Relaxed surfaces of ZnGa2O4 (Fd-3m)

Miller indices refer to the conventional cell with roughly a = 8.3 Å. A slab's termination, or an adsorbate's site, needn't be the most stable one. Unless it was free, the lattice is the bulk crystal's, which may come from another functional.

A (100) slab with OH added as an adsorbate (16 Ga, 1 H, 33 O and 8 Zn atoms, net moment 0.8 μB), relaxed in r2SCAN with the first 29 atoms held:
58
Lattice="8.3284 0 0 0 8.3284 0 0 0 22.2684" pbc="T T F"
Zn 1.041 7.287 6.347
O 1.897 2.177 6.647
O 0.185 4.069 6.647
O 6.152 6.431 6.647
O 4.259 8.143 6.647
O 8.147 0.182 6.663
O 2.264 6.064 6.663
O 6.406 1.922 6.849
O 4.004 4.324 6.849
Ga 6.137 0.007 6.857
Ga 8.322 2.191 6.857
Ga 2.089 4.055 6.857
Ga 4.274 6.24 6.857
Zn 3.126 1.044 7.635
Zn 7.285 5.203 7.635
O 6.368 0.099 8.805
O 8.229 1.96 8.805
Ga 6.233 2.096 8.774
Ga 4.178 4.15 8.774
O 2.181 4.286 8.805
O 4.043 6.147 8.805
O 4.257 2.175 8.878
O 6.154 4.072 8.878
O 0.12 6.366 8.893
O 1.962 8.208 8.893
Ga 8.31 0.018 8.954
Ga 2.1 6.228 8.954
Zn 1.041 3.123 9.884
Zn 5.205 7.287 9.884
O 6.15 2.178 10.812
O 4.259 4.069 10.815
Ga 4.178 2.09 10.86
Ga 6.239 4.151 10.86
O 1.976 6.353 10.903
O 0.103 8.226 10.909
Ga 2.079 0.002 10.981
O 4.059 0.111 10.955
O 2.197 1.976 10.95
O 8.218 4.27 10.955
O 6.352 6.132 10.95
Ga 8.326 6.25 10.981
Zn 7.261 1.069 12.119
Zn 3.128 5.201 12.082
O 4.085 2.012 12.916
Ga 2.016 2.121 12.885
Ga 0.075 4.118 12.889
O 6.316 4.243 12.913
Ga 6.208 6.314 12.884
Ga 4.21 8.254 12.889
O 2.317 0.223 12.96
O 8.105 6.011 12.96
O 0.124 2.249 13.107
O 1.984 4.002 13.116
O 4.327 6.346 13.117
O 6.08 8.206 13.107
Zn 4.959 3.37 13.886
O 4.58 3.766 15.62
H 3.906 4.454 15.686

A (100) slab (16 Ga, 32 O and 8 Zn atoms), relaxed in r2SCAN with the first 29 atoms held:
56
Lattice="8.3284 0 0 0 8.3284 0 0 0 22.2684" pbc="T T F"
Zn 1.041 7.287 6.347
O 1.897 2.177 6.647
O 0.185 4.069 6.647
O 6.152 6.431 6.647
O 4.259 8.143 6.647
O 8.147 0.182 6.663
O 2.264 6.064 6.663
O 6.406 1.922 6.849
O 4.004 4.324 6.849
Ga 6.137 0.007 6.857
Ga 8.322 2.191 6.857
Ga 2.089 4.055 6.857
Ga 4.274 6.24 6.857
Zn 3.126 1.044 7.635
Zn 7.285 5.203 7.635
O 6.368 0.099 8.805
O 8.229 1.96 8.805
Ga 6.233 2.096 8.774
Ga 4.178 4.15 8.774
O 2.181 4.286 8.805
O 4.043 6.147 8.805
O 4.257 2.175 8.878
O 6.154 4.072 8.878
O 0.12 6.366 8.893
O 1.962 8.208 8.893
Ga 8.31 0.018 8.954
Ga 2.1 6.228 8.954
Zn 1.041 3.123 9.884
Zn 5.205 7.287 9.884
Ga 4.145 2.061 10.814
Ga 6.267 4.183 10.813
O 6.126 2.202 10.874
O 4.285 4.043 10.879
O 1.988 6.34 10.891
O 0.091 8.237 10.893
O 4.064 0.12 10.964
O 2.203 1.983 10.964
O 8.208 4.264 10.964
O 6.345 6.125 10.964
Ga 0.012 6.263 10.995
Ga 2.065 8.316 10.995
Zn 7.286 1.042 12.134
Zn 3.117 5.21 12.128
O 2.243 0.158 12.92
Ga 1.973 2.075 12.913
Ga 0.11 4.17 12.912
O 8.17 6.085 12.92
Ga 6.253 6.355 12.913
Ga 4.158 8.218 12.912
O 3.978 1.901 13.109
O 0.095 2.268 13.123
O 1.989 3.98 13.12
O 6.427 4.351 13.109
O 4.348 6.339 13.12
O 6.06 8.233 13.123
Zn 5.174 3.155 13.415

A (100) slab (16 Ga, 32 O and 8 Zn atoms), relaxed in HSE06+D4 with the first 29 atoms held:
56
Lattice="8.3284 0 0 0 8.3284 0 0 0 22.2684" pbc="T T F"
Zn 1.041 7.287 6.347
O 1.897 2.177 6.647
O 0.185 4.069 6.647
O 6.152 6.431 6.647
O 4.259 8.143 6.647
O 8.147 0.182 6.663
O 2.264 6.064 6.663
O 6.406 1.922 6.849
O 4.004 4.324 6.849
Ga 6.137 0.007 6.857
Ga 8.322 2.191 6.857
Ga 2.089 4.055 6.857
Ga 4.274 6.24 6.857
Zn 3.126 1.044 7.635
Zn 7.285 5.203 7.635
O 6.368 0.099 8.805
O 8.229 1.96 8.805
Ga 6.233 2.096 8.774
Ga 4.178 4.15 8.774
O 2.181 4.286 8.805
O 4.043 6.147 8.805
O 4.257 2.175 8.878
O 6.154 4.072 8.878
O 0.12 6.366 8.893
O 1.962 8.208 8.893
Ga 8.31 0.018 8.954
Ga 2.1 6.228 8.954
Zn 1.041 3.123 9.884
Zn 5.205 7.287 9.884
Ga 4.146 2.064 10.799
Ga 6.264 4.182 10.799
O 4.06 0.126 10.94
O 2.208 1.977 10.94
O 6.122 2.206 10.864
O 4.288 4.04 10.864
O 8.202 4.269 10.94
O 6.351 6.12 10.94
O 1.985 6.344 10.876
O 0.098 8.231 10.876
Ga 0.014 6.26 10.973
Ga 2.068 8.315 10.973
Zn 7.293 1.035 12.105
Zn 3.117 5.211 12.105
O 2.249 0.167 12.89
Ga 1.974 2.076 12.875
Ga 0.108 4.17 12.875
O 8.162 6.08 12.89
Ga 6.253 6.354 12.875
Ga 4.158 8.22 12.875
O 3.983 1.901 13.07
O 0.099 2.272 13.083
O 1.983 3.975 13.083
O 6.428 4.345 13.07
O 4.354 6.346 13.083
O 6.057 8.229 13.083
Zn 5.205 3.123 13.396
